Relaxed structures from a DFT study of the reaction O-H* + SiH3(NMe2) → O-SiH3* + HNMe2 (first ligand exchange) on amorphous SiO2 with 4.1 OH per nm²

They can include metastable forms and reference structures, such as a clean host or a free molecule. Learned potentials proposed many of the starting structures, and made any amorphous part.

A slab (C2H21NO60Si30), relaxed in r2SCAN+rVV10 with the first 34 atoms held:
114
Lattice="12.0481 0 0 -0.1842 12.0409 0 0 0 27.5" pbc="T T F"
H 6.495 8.504 6
H 1.397 2.37 6.221
H 5.891 4.253 6.189
H 11.44 11.547 6.235
O 0.269 11.591 6.618
O 0.771 2.226 6.933
O 8.161 3.645 7.092
H 10.633 4.226 7.212
Si 6.606 3.958 7.436
Si 6.571 8.685 7.449
Si 0.771 0.764 7.654
O 7.192 10.182 7.743
H 2.94 4.14 7.884
Si 9.444 3.98 8.027
O 5.941 2.668 8.148
O 7.549 7.546 8.092
O 5.076 8.57 8.086
O 2.237 0.405 8.21
O 6.488 5.182 8.481
O 9.145 0.083 8.704
O 11.695 0.874 8.784
O 9.067 5.368 8.81
O 3.884 10.753 8.875
O 9.703 2.679 8.951
Si 7.654 6.183 8.968
Si 7.948 10.878 9
Si 3.326 0.06 9.347
Si 10.2 1.178 9.301
Si 4.285 9.267 9.312
O 8.806 9.659 9.647
O 2.968 8.441 9.835
O 6.863 11.426 10.101
O 5.329 9.28 10.562
O 2.308 11.819 10.685
Si 3.011 4.294 9.329
O 3.003 5.889 9.465
O 4.471 1.165 9.66
Si 5.364 2.516 9.669
O 4.382 3.748 9.99
O 1.801 3.583 10.144
O 7.318 6.417 10.537
Si 2.846 7.021 10.575
O 6.528 2.624 10.808
O 10.347 1.092 10.902
Si 9.198 9.47 11.215
O 1.409 6.789 11.291
O 11.726 3.275 11.549
O 10.687 9.986 11.499
O 4.135 7.031 11.575
Si 1.293 3.31 11.66
O 8.995 7.958 11.715
Si 7.109 11.49 11.704
O 9.043 3.179 11.776
Si 10.451 2.358 11.917
Si 4.959 8.404 11.91
O 7.96 0.863 12.044
Si 7.608 2.437 12.008
Si 7.65 7.081 11.966
Si 2.012 0.281 12.141
O 8.183 10.363 12.102
O 1.946 1.914 12.209
O 0.339 11.778 12.373
O 6.403 7.996 12.493
O 1.701 4.568 12.628
O 5.868 11.318 12.726
Si 1.195 6.117 12.761
O 3.968 9.262 12.849
Si 11.43 10.568 12.81
O 7.929 6.048 13.173
O 2.775 11.635 13.268
O 10.725 1.819 13.405
O 11.734 6.133 13.372
O 0.235 9.313 13.365
O 7.126 2.771 13.517
H 4.446 4.94 13.488
O 1.978 7.184 13.718
O 10.364 11.221 13.868
Si 3.377 10.286 13.957
H 3.418 2.855 14.167
Si 1.185 8.462 14.372
Si 5.963 11.281 14.378
Si 10.306 0.684 14.478
C 4.569 5.185 14.55
H 8.034 10.427 14.515
H 4.572 6.271 14.651
Si 8.253 6.467 14.724
O 9.719 7.183 14.728
O 8.761 0.982 14.833
O 6.237 0.735 14.943
Si 7.383 1.869 14.872
H 5.551 4.806 14.865
Si 11.214 6.616 14.854
O 2.291 9.512 14.884
O 7.147 10.272 14.862
O 4.584 10.68 14.938
H 7.065 8.356 15.148
C 3.442 3.15 15.221
N 3.482 4.602 15.321
O 7.137 7.415 15.372
O 0.167 7.77 15.434
O 8.375 5.114 15.625
H 4.314 2.671 15.686
H 2.54 2.756 15.697
O 11.249 0.753 15.789
O 11.144 5.354 15.885
H 9.267 4.977 15.984
H 7.545 3.717 16.064
O 7.281 2.782 16.177
H 11.963 5.095 16.329
H 11.045 1.399 16.466
H 2.949 6.817 16.582
Si 2.937 5.347 16.76
H 1.532 4.879 17.002
H 3.669 4.995 18.011

A slab (C2H21NO60Si30), relaxed in r2SCAN+rVV10 with the first 34 atoms held:
114
Lattice="12.0481 0 0 -0.1842 12.0409 0 0 0 27.5" pbc="T T F"
H 6.495 8.504 6
H 1.397 2.37 6.221
H 5.891 4.253 6.189
H 11.44 11.547 6.235
O 0.269 11.591 6.618
O 0.771 2.226 6.933
O 8.161 3.645 7.092
H 10.633 4.226 7.212
Si 6.606 3.958 7.436
Si 6.571 8.685 7.449
Si 0.771 0.764 7.654
O 7.192 10.182 7.743
H 2.94 4.14 7.884
Si 9.444 3.98 8.027
O 5.941 2.668 8.148
O 7.549 7.546 8.092
O 5.076 8.57 8.086
O 2.237 0.405 8.21
O 6.488 5.182 8.481
O 9.145 0.083 8.704
O 11.695 0.874 8.784
O 9.067 5.368 8.81
O 3.884 10.753 8.875
O 9.703 2.679 8.951
Si 7.654 6.183 8.968
Si 7.948 10.878 9
Si 3.326 0.06 9.347
Si 10.2 1.178 9.301
Si 4.285 9.267 9.312
O 8.806 9.659 9.647
O 2.968 8.441 9.835
O 6.863 11.426 10.101
O 5.329 9.28 10.562
O 2.308 11.819 10.685
Si 3.018 4.292 9.329
O 3.019 5.888 9.456
O 4.472 1.163 9.661
Si 5.368 2.513 9.67
O 4.385 3.744 9.991
O 1.808 3.587 10.152
O 7.316 6.419 10.535
Si 2.853 7.018 10.566
O 6.533 2.62 10.807
O 10.353 1.096 10.903
Si 9.194 9.466 11.213
O 1.404 6.786 11.258
O 10.683 9.986 11.488
O 11.729 3.275 11.555
O 4.134 7.027 11.574
Si 1.297 3.311 11.666
O 8.997 7.954 11.713
Si 7.108 11.489 11.705
O 9.044 3.176 11.792
Si 10.454 2.359 11.922
Si 4.962 8.398 11.91
O 7.972 0.858 12.03
Si 7.609 2.43 12.012
Si 7.654 7.074 11.967
Si 2.007 0.281 12.14
O 8.177 10.356 12.104
O 1.947 1.916 12.225
O 0.328 11.784 12.365
O 6.405 7.991 12.494
O 1.692 4.579 12.632
Si 1.169 6.129 12.726
O 5.867 11.328 12.729
O 3.969 9.259 12.846
Si 11.429 10.564 12.797
O 7.939 6.032 13.161
O 11.709 6.168 13.321
O 0.242 9.315 13.349
O 2.756 11.621 13.271
O 10.737 1.817 13.412
O 7.115 2.745 13.519
O 1.97 7.173 13.695
O 10.36 11.199 13.865
Si 3.368 10.274 13.954
Si 1.175 8.446 14.356
H 7.985 10.342 14.423
Si 5.952 11.272 14.382
Si 10.295 0.674 14.458
Si 8.269 6.416 14.721
O 9.71 7.186 14.727
O 8.743 0.933 14.795
Si 11.202 6.588 14.837
Si 7.38 1.846 14.875
O 2.283 9.492 14.882
O 7.126 10.245 14.853
O 4.566 10.679 14.939
O 6.227 0.719 14.968
H 2.304 3.766 14.981
H 7.011 8.244 15.163
H 0.95 2.666 15.304
O 7.121 7.311 15.398
O 0.158 7.757 15.415
O 8.447 5.052 15.591
O 11.239 0.875 15.763
C 1.781 3.211 15.759
O 11.161 5.307 15.809
H 9.376 4.905 15.862
H 7.614 3.684 16.063
H 2.917 6.044 16.112
H 2.474 2.479 16.193
O 7.311 2.759 16.18
H -0.012 4.881 16.153
H 11.27 0.166 16.407
N 1.261 4.138 16.78
Si 2.423 5.345 17.318
H 11.813 2.821 17.446
C 0.588 3.405 17.864
H 3.559 4.71 18.037
H 1.704 6.265 18.228
H 1.272 2.72 18.377
H 0.182 4.11 18.59

A slab (C2H21NO60Si30), relaxed in r2SCAN+rVV10 with the first 34 atoms held:
114
Lattice="12.0481 0 0 -0.1842 12.0409 0 0 0 27.5" pbc="T T F"
H 6.495 8.504 6
H 1.397 2.37 6.221
H 5.891 4.253 6.189
H 11.44 11.547 6.235
O 0.269 11.591 6.618
O 0.771 2.226 6.933
O 8.161 3.645 7.092
H 10.633 4.226 7.212
Si 6.606 3.958 7.436
Si 6.571 8.685 7.449
Si 0.771 0.764 7.654
O 7.192 10.182 7.743
H 2.94 4.14 7.884
Si 9.444 3.98 8.027
O 5.941 2.668 8.148
O 7.549 7.546 8.092
O 5.076 8.57 8.086
O 2.237 0.405 8.21
O 6.488 5.182 8.481
O 9.145 0.083 8.704
O 11.695 0.874 8.784
O 9.067 5.368 8.81
O 3.884 10.753 8.875
O 9.703 2.679 8.951
Si 7.654 6.183 8.968
Si 7.948 10.878 9
Si 3.326 0.06 9.347
Si 10.2 1.178 9.301
Si 4.285 9.267 9.312
O 8.806 9.659 9.647
O 2.968 8.441 9.835
O 6.863 11.426 10.101
O 5.329 9.28 10.562
O 2.308 11.819 10.685
Si 3.017 4.295 9.331
O 3.031 5.892 9.45
O 4.473 1.162 9.66
Si 5.368 2.512 9.668
O 4.383 3.741 9.991
O 1.804 3.608 10.164
O 7.32 6.42 10.536
Si 2.857 7.017 10.564
O 6.537 2.623 10.801
O 10.351 1.095 10.903
Si 9.199 9.47 11.212
O 1.409 6.772 11.256
O 10.689 9.992 11.477
O 11.733 3.268 11.571
O 4.135 7.028 11.576
Si 1.3 3.314 11.678
O 9.002 7.958 11.714
Si 7.109 11.489 11.705
O 9.048 3.174 11.795
Si 10.455 2.35 11.932
Si 4.964 8.4 11.91
O 7.965 0.861 12.036
Si 7.609 2.434 12.008
Si 7.659 7.079 11.966
Si 2.013 0.285 12.141
O 8.182 10.359 12.102
O 1.961 1.92 12.221
O 0.334 11.792 12.366
O 6.408 7.991 12.495
O 1.692 4.577 12.657
Si 1.173 6.129 12.731
O 5.869 11.321 12.73
O 3.973 9.26 12.847
Si 11.428 10.575 12.788
O 7.948 6.038 13.162
O 11.714 6.171 13.33
O 0.24 9.323 13.339
O 2.767 11.626 13.267
O 10.726 1.802 13.42
O 7.103 2.761 13.51
O 1.971 7.188 13.688
O 10.35 11.204 13.844
Si 3.375 10.28 13.953
Si 1.176 8.465 14.347
Si 5.954 11.278 14.383
Si 10.275 0.655 14.469
H 8.005 10.377 14.48
Si 8.279 6.423 14.72
O 9.722 7.185 14.735
O 8.729 0.962 14.803
Si 11.217 6.601 14.844
Si 7.361 1.863 14.866
O 2.288 9.499 14.878
O 7.13 10.26 14.867
O 4.573 10.676 14.941
O 6.213 0.732 14.956
H 7.019 8.25 15.166
H 2.7 4.685 15.297
O 7.132 7.317 15.399
O 0.171 7.77 15.416
H 1.482 2.388 15.631
O 8.456 5.056 15.59
O 11.174 0.68 15.813
O 11.202 5.328 15.837
H 9.374 4.92 15.89
H 7.597 3.7 16.053
H 2.471 6.228 16.132
O 7.286 2.779 16.172
H 0.038 5.016 16.24
C 2.61 5.156 16.277
H 10.964 1.329 16.487
H 3.547 5.006 16.825
Si 1.426 2.848 17.033
N 1.455 4.6 17
H 0.145 2.482 17.691
H 2.551 2.276 17.817
H 1.099 6.337 18.124
C 1.272 5.271 18.293
H 0.402 4.861 18.807
H 2.15 5.163 18.94

A slab (C2H21NO60Si30), relaxed in r2SCAN+rVV10 with the first 34 atoms held:
114
Lattice="12.0481 0 0 -0.1842 12.0409 0 0 0 27.5" pbc="T T F"
H 6.495 8.504 6
H 1.397 2.37 6.221
H 5.891 4.253 6.189
H 11.44 11.547 6.236
O 0.269 11.59 6.618
O 0.771 2.226 6.933
O 8.161 3.645 7.092
H 10.634 4.226 7.212
Si 6.606 3.958 7.436
Si 6.571 8.685 7.449
Si 0.771 0.764 7.654
O 7.192 10.182 7.744
H 2.94 4.14 7.884
Si 9.444 3.98 8.027
O 5.941 2.668 8.148
O 7.549 7.546 8.092
O 5.076 8.57 8.086
O 2.237 0.405 8.21
O 6.488 5.182 8.481
O 9.145 0.083 8.704
O 11.695 0.874 8.784
O 9.067 5.368 8.81
O 3.884 10.753 8.875
O 9.703 2.679 8.951
Si 7.654 6.183 8.968
Si 7.948 10.878 9
Si 3.326 0.06 9.346
Si 10.2 1.178 9.301
Si 4.285 9.267 9.312
O 8.806 9.659 9.647
O 2.968 8.441 9.835
O 6.863 11.426 10.101
O 5.329 9.28 10.562
O 2.308 11.819 10.685
Si 3.017 4.292 9.329
O 3.018 5.889 9.456
O 4.472 1.163 9.661
Si 5.368 2.513 9.67
O 4.385 3.744 9.99
O 1.808 3.587 10.152
O 7.317 6.419 10.534
Si 2.853 7.018 10.567
O 6.532 2.621 10.808
O 10.354 1.096 10.903
Si 9.194 9.466 11.214
O 1.405 6.787 11.262
O 10.683 9.987 11.49
O 11.729 3.276 11.553
O 4.134 7.027 11.575
Si 1.297 3.311 11.666
O 8.997 7.955 11.713
Si 7.108 11.49 11.705
O 9.045 3.177 11.788
Si 10.454 2.361 11.92
Si 4.962 8.399 11.91
O 7.972 0.859 12.03
Si 7.61 2.431 12.011
Si 7.654 7.074 11.967
Si 2.007 0.281 12.14
O 8.178 10.357 12.104
O 1.947 1.916 12.224
O 0.329 11.783 12.366
O 6.406 7.992 12.494
O 1.693 4.578 12.633
Si 1.17 6.128 12.729
O 5.867 11.328 12.729
O 3.97 9.258 12.847
Si 11.43 10.563 12.799
O 7.939 6.033 13.161
O 11.71 6.166 13.324
O 0.244 9.314 13.35
O 2.757 11.621 13.271
O 10.737 1.818 13.41
O 7.12 2.747 13.52
O 1.972 7.171 13.699
O 10.363 11.2 13.869
Si 3.369 10.274 13.955
Si 1.176 8.445 14.358
H 7.989 10.352 14.436
Si 5.953 11.274 14.382
Si 10.299 0.676 14.458
Si 8.268 6.422 14.72
O 9.71 7.189 14.723
O 8.747 0.932 14.796
Si 11.2 6.589 14.839
Si 7.385 1.847 14.875
O 2.284 9.491 14.883
O 7.126 10.246 14.854
O 4.567 10.681 14.939
O 6.23 0.721 14.966
H 2.311 3.85 15.037
H 7.011 8.254 15.152
H 0.996 2.699 15.339
O 7.123 7.323 15.392
O 0.158 7.757 15.416
O 8.442 5.061 15.595
O 11.245 0.886 15.761
C 1.802 3.268 15.806
O 11.154 5.31 15.814
H 9.369 4.914 15.868
H 7.613 3.686 16.063
H 2.519 2.559 16.238
O 7.316 2.759 16.18
H -0.024 4.892 16.182
H 2.871 6.117 16.232
H 11.277 0.181 16.41
N 1.24 4.166 16.83
H 11.821 2.794 17.447
Si 2.357 5.392 17.415
C 0.566 3.4 17.89
H 3.482 4.773 18.164
H 1.589 6.285 18.311
H 1.261 2.731 18.413
H 0.121 4.083 18.615

A slab (H14O60Si30), relaxed in r2SCAN+rVV10 with the first 34 atoms held:
104
Lattice="12.0481 0 0 -0.1842 12.0409 0 0 0 27.5" pbc="T T F"
H 6.495 8.504 6
H 1.397 2.37 6.221
H 5.891 4.253 6.189
H 11.44 11.547 6.235
O 0.269 11.591 6.618
O 0.771 2.226 6.933
O 8.161 3.645 7.092
H 10.633 4.226 7.212
Si 6.606 3.958 7.436
Si 6.571 8.685 7.449
Si 0.771 0.764 7.654
O 7.192 10.182 7.743
H 2.94 4.14 7.884
Si 9.444 3.98 8.027
O 5.941 2.668 8.148
O 7.549 7.546 8.092
O 5.076 8.57 8.086
O 2.237 0.405 8.21
O 6.488 5.182 8.481
O 9.145 0.083 8.704
O 11.695 0.874 8.784
O 9.067 5.368 8.81
O 3.884 10.753 8.875
O 9.703 2.679 8.951
Si 7.654 6.183 8.968
Si 7.948 10.878 9
Si 3.326 0.06 9.347
Si 10.2 1.178 9.301
Si 4.285 9.267 9.312
O 8.806 9.659 9.647
O 2.968 8.441 9.835
O 6.863 11.426 10.101
O 5.329 9.28 10.562
O 2.308 11.819 10.685
Si 3.016 4.295 9.33
O 3.013 5.892 9.456
O 4.47 1.165 9.661
Si 5.367 2.515 9.67
O 4.386 3.747 9.987
O 1.81 3.595 10.16
O 7.323 6.419 10.536
Si 2.854 7.019 10.57
O 6.531 2.622 10.808
O 10.352 1.094 10.902
Si 9.199 9.472 11.214
O 1.41 6.782 11.277
O 10.687 9.994 11.497
O 11.73 3.274 11.552
O 4.137 7.026 11.574
Si 1.298 3.309 11.672
O 9.004 7.959 11.714
Si 7.109 11.49 11.705
O 9.043 3.18 11.776
Si 10.452 2.361 11.916
Si 4.963 8.399 11.909
O 7.964 0.862 12.038
Si 7.609 2.436 12.011
Si 7.658 7.082 11.966
Si 2.016 0.28 12.143
O 8.185 10.364 12.102
O 1.949 1.914 12.222
O 0.341 11.78 12.384
O 6.41 7.998 12.488
O 1.688 4.57 12.653
Si 1.18 6.122 12.745
O 5.867 11.318 12.726
O 3.967 9.252 12.847
Si 11.427 10.57 12.81
O 7.942 6.051 13.17
O 2.776 11.621 13.263
O 10.725 1.824 13.406
O 11.716 6.145 13.35
O 0.227 9.311 13.368
O 7.128 2.764 13.52
O 1.967 7.173 13.715
O 10.368 11.221 13.878
Si 3.378 10.275 13.955
Si 1.177 8.454 14.37
Si 5.958 11.278 14.379
Si 10.297 0.695 14.477
H 8.027 10.424 14.517
Si 8.237 6.463 14.729
O 8.749 0.959 14.817
Si 11.197 6.611 14.839
O 9.705 7.185 14.754
O 6.229 0.731 14.945
Si 7.379 1.862 14.877
O 2.288 9.499 14.881
O 7.14 10.265 14.862
O 4.58 10.671 14.938
H 7.037 8.347 15.138
O 7.112 7.407 15.363
O 0.159 7.754 15.428
O 8.345 5.112 15.63
H 1.657 0.417 15.827
O 11.194 0.868 15.799
O 11.111 5.327 15.844
H 9.245 4.932 15.945
H 11.888 4.798 16.037
H 7.521 3.709 16.071
O 7.288 2.767 16.183
Si 0.403 0.145 16.573
H -0.01 10.722 16.636
H 0.488 0.717 17.932

A slab (H14O60Si30), relaxed in r2SCAN+rVV10 with the first 34 atoms held:
104
Lattice="12.0481 0 0 -0.1842 12.0409 0 0 0 27.5" pbc="T T F"
H 6.495 8.504 6
H 1.397 2.37 6.221
H 5.891 4.253 6.189
H 11.44 11.547 6.236
O 0.269 11.59 6.618
O 0.771 2.226 6.933
O 8.161 3.645 7.092
H 10.634 4.226 7.212
Si 6.606 3.958 7.436
Si 6.571 8.685 7.449
Si 0.771 0.764 7.654
O 7.192 10.182 7.744
H 2.94 4.14 7.884
Si 9.444 3.98 8.027
O 5.941 2.668 8.148
O 7.549 7.546 8.092
O 5.076 8.57 8.086
O 2.237 0.405 8.21
O 6.488 5.182 8.481
O 9.145 0.083 8.704
O 11.695 0.874 8.784
O 9.067 5.368 8.81
O 3.884 10.753 8.875
O 9.703 2.679 8.951
Si 7.654 6.183 8.968
Si 7.948 10.878 9
Si 3.326 0.06 9.346
Si 10.2 1.178 9.301
Si 4.285 9.267 9.312
O 8.806 9.659 9.647
O 2.968 8.441 9.835
O 6.863 11.426 10.101
O 5.329 9.28 10.562
O 2.308 11.819 10.685
Si 3.018 4.295 9.33
O 3.013 5.891 9.456
O 4.47 1.165 9.661
Si 5.367 2.515 9.67
O 4.388 3.749 9.988
O 1.812 3.592 10.16
O 7.326 6.418 10.537
Si 2.854 7.018 10.57
O 6.529 2.62 10.812
O 10.355 1.096 10.902
Si 9.199 9.474 11.215
O 1.411 6.779 11.277
O 10.684 10.001 11.5
O 11.732 3.279 11.551
O 4.138 7.025 11.573
Si 1.301 3.31 11.673
O 9.007 7.96 11.712
Si 7.109 11.491 11.706
O 9.042 3.183 11.77
Si 10.451 2.368 11.908
Si 4.965 8.398 11.91
O 7.97 0.862 12.035
Si 7.61 2.434 12.011
Si 7.661 7.082 11.966
Si 2.016 0.278 12.143
O 8.181 10.362 12.102
O 1.947 1.913 12.226
O 0.341 11.78 12.389
O 6.412 7.997 12.487
O 1.693 4.568 12.654
Si 1.182 6.12 12.746
O 5.868 11.325 12.729
Si 11.427 10.571 12.816
O 3.971 9.25 12.85
O 7.947 6.053 13.171
O 2.78 11.619 13.26
O 10.721 1.831 13.401
O 11.719 6.136 13.352
O 0.222 9.307 13.368
O 7.139 2.758 13.523
O 1.968 7.174 13.714
O 10.367 11.224 13.882
Si 3.377 10.273 13.955
Si 1.174 8.451 14.371
Si 5.957 11.28 14.382
Si 10.298 0.696 14.471
H 8.028 10.431 14.537
Si 8.24 6.467 14.731
O 8.753 0.945 14.825
Si 11.198 6.602 14.841
O 9.709 7.188 14.759
Si 7.386 1.857 14.881
O 2.281 9.503 14.879
O 7.136 10.264 14.864
O 4.578 10.674 14.938
O 6.232 0.732 14.951
H 7.037 8.351 15.136
O 7.112 7.411 15.361
O 0.157 7.75 15.427
H 1.718 0.82 15.536
O 8.345 5.117 15.633
O 11.216 0.888 15.779
H 0.662 2.962 15.77
O 11.109 5.314 15.838
H 11.817 4.663 15.873
H 9.25 4.942 15.94
H 7.536 3.712 16.068
Si 0.608 1.536 16.206
O 7.308 2.768 16.185
H 0.739 1.472 17.673

A slab (H14O60Si30), relaxed in r2SCAN+rVV10 with the first 34 atoms held:
104
Lattice="12.0481 0 0 -0.1842 12.0409 0 0 0 27.5" pbc="T T F"
H 6.495 8.504 6
H 1.397 2.37 6.221
H 5.891 4.253 6.189
H 11.44 11.547 6.235
O 0.269 11.591 6.618
O 0.771 2.226 6.933
O 8.161 3.645 7.092
H 10.633 4.226 7.212
Si 6.606 3.958 7.436
Si 6.571 8.685 7.449
Si 0.771 0.764 7.654
O 7.192 10.182 7.743
H 2.94 4.14 7.884
Si 9.444 3.98 8.027
O 5.941 2.668 8.148
O 7.549 7.546 8.092
O 5.076 8.57 8.086
O 2.237 0.405 8.21
O 6.488 5.182 8.481
O 9.145 0.083 8.704
O 11.695 0.874 8.784
O 9.067 5.368 8.81
O 3.884 10.753 8.875
O 9.703 2.679 8.951
Si 7.654 6.183 8.968
Si 7.948 10.878 9
Si 3.326 0.06 9.347
Si 10.2 1.178 9.301
Si 4.285 9.267 9.312
O 8.806 9.659 9.647
O 2.968 8.441 9.835
O 6.863 11.426 10.101
O 5.329 9.28 10.562
O 2.308 11.819 10.685
Si 3.011 4.296 9.331
O 3.009 5.892 9.458
O 4.472 1.164 9.662
Si 5.362 2.517 9.667
O 4.383 3.749 9.987
O 1.807 3.589 10.156
O 7.313 6.43 10.529
Si 2.848 7.019 10.574
O 6.527 2.623 10.81
O 10.334 1.087 10.903
Si 9.199 9.471 11.214
O 1.409 6.786 11.28
O 10.68 10.007 11.495
O 11.732 3.258 11.55
O 4.139 7.025 11.571
Si 1.3 3.313 11.674
O 8.998 7.961 11.715
Si 7.102 11.482 11.703
O 9.042 3.17 11.781
Si 10.454 2.352 11.92
Si 4.962 8.396 11.91
Si 7.607 2.438 12.006
Si 7.655 7.078 11.963
Si 2.011 0.286 12.139
O 7.935 0.858 12.072
O 8.185 10.365 12.106
O 1.96 1.918 12.221
O 0.33 11.801 12.372
O 6.408 7.995 12.498
O 1.688 4.575 12.642
O 5.855 11.284 12.714
Si 1.168 6.124 12.752
O 3.962 9.25 12.847
Si 11.429 10.581 12.804
O 7.941 6.012 13.129
O 11.708 6.165 13.341
O 0.247 9.332 13.343
O 2.758 11.619 13.271
O 10.718 1.812 13.409
O 7.128 2.776 13.525
O 1.965 7.178 13.716
O 10.378 11.228 13.887
Si 3.357 10.265 13.954
Si 1.159 8.451 14.364
H 7.985 10.292 14.417
Si 5.948 11.23 14.361
Si 10.312 0.695 14.5
Si 8.278 6.334 14.704
O 9.694 7.136 14.736
Si 7.372 1.828 14.833
O 6.231 0.697 14.915
O 8.768 1.009 14.867
Si 11.204 6.578 14.864
O 2.269 9.502 14.886
O 7.128 10.23 14.856
O 4.563 10.665 14.938
H 6.985 8.119 15.211
O 7.108 7.183 15.412
O 0.127 7.782 15.411
O 8.571 4.964 15.504
H 7.897 4.308 15.744
O 11.134 0.879 15.874
O 11.329 5.328 15.87
H 11.997 0.478 15.981
H 10.5 4.845 15.996
O 7.196 2.773 16.135
H 4.929 2.633 17.324
Si 6.385 2.59 17.578
H 6.765 1.298 18.188
H 6.8 3.723 18.427
